Relaxed surfaces of Cu2MgSiSe4 (I-42m)

Miller indices refer to the conventional cell with roughly a = 5.7 Å, c = 10.9 Å. A slab's termination, or an adsorbate's site, needn't be the most stable one. Unless it was free, the lattice is the bulk crystal's, which may come from another functional.

A (001) slab (6 Cu, 3 Mg, 12 Se and 3 Si atoms), relaxed in r2SCAN:
24
Lattice="5.6806 0 0 0 5.6806 0 0 0 30.6227" pbc="T T F"
Cu 0 2.84 8.302
Se 3.96 1.417 8.431
Se 1.72 4.264 8.431
Mg 0 0 9.844
Si 2.84 2.84 9.867
Se 1.533 1.558 11.272
Se 4.148 4.123 11.272
Cu 2.84 0 12.574
Cu 0 2.84 12.61
Se 4.381 1.291 13.918
Se 1.299 4.39 13.918
Si 0 0 15.311
Mg 2.84 2.84 15.311
Se 1.299 1.291 16.705
Se 4.381 4.39 16.705
Cu 2.84 0 18.049
Cu 0 2.84 18.013
Se 4.148 1.558 19.35
Se 1.533 4.123 19.35
Mg 0 0 20.779
Si 2.84 2.84 20.756
Se 1.72 1.417 22.192
Se 3.96 4.264 22.192
Cu 0 2.84 22.321

A (001) slab (6 Cu, 3 Mg, 12 Se and 3 Si atoms), relaxed in r2SCAN with the first 8 atoms held:
24
Lattice="5.6806 0 0 0 5.6806 0 0 0 29.2985" pbc="T T F"
Cu 2.84 0 12.594
Cu 0 2.84 12.594
Se 4.135 1.545 13.919
Se 1.545 4.135 13.919
Mg 0 0 15.311
Si 2.84 2.84 15.311
Se 1.545 1.545 16.704
Se 4.135 4.135 16.704
Cu 2.84 0 7.412
Cu 0 2.84 7.412
Se 4.313 1.368 8.303
Se 1.368 4.313 8.303
Mg 2.84 2.84 9.844
Si 0 0 9.85
Se 1.312 1.312 11.234
Se 4.369 4.369 11.234
Cu 2.84 0 18.093
Cu 0 2.84 18.093
Se 4.381 1.3 19.356
Se 1.3 4.381 19.356
Si 0 0 20.832
Mg 2.84 2.84 20.87
Se 1.265 1.265 22.166
Se 4.415 4.415 22.166
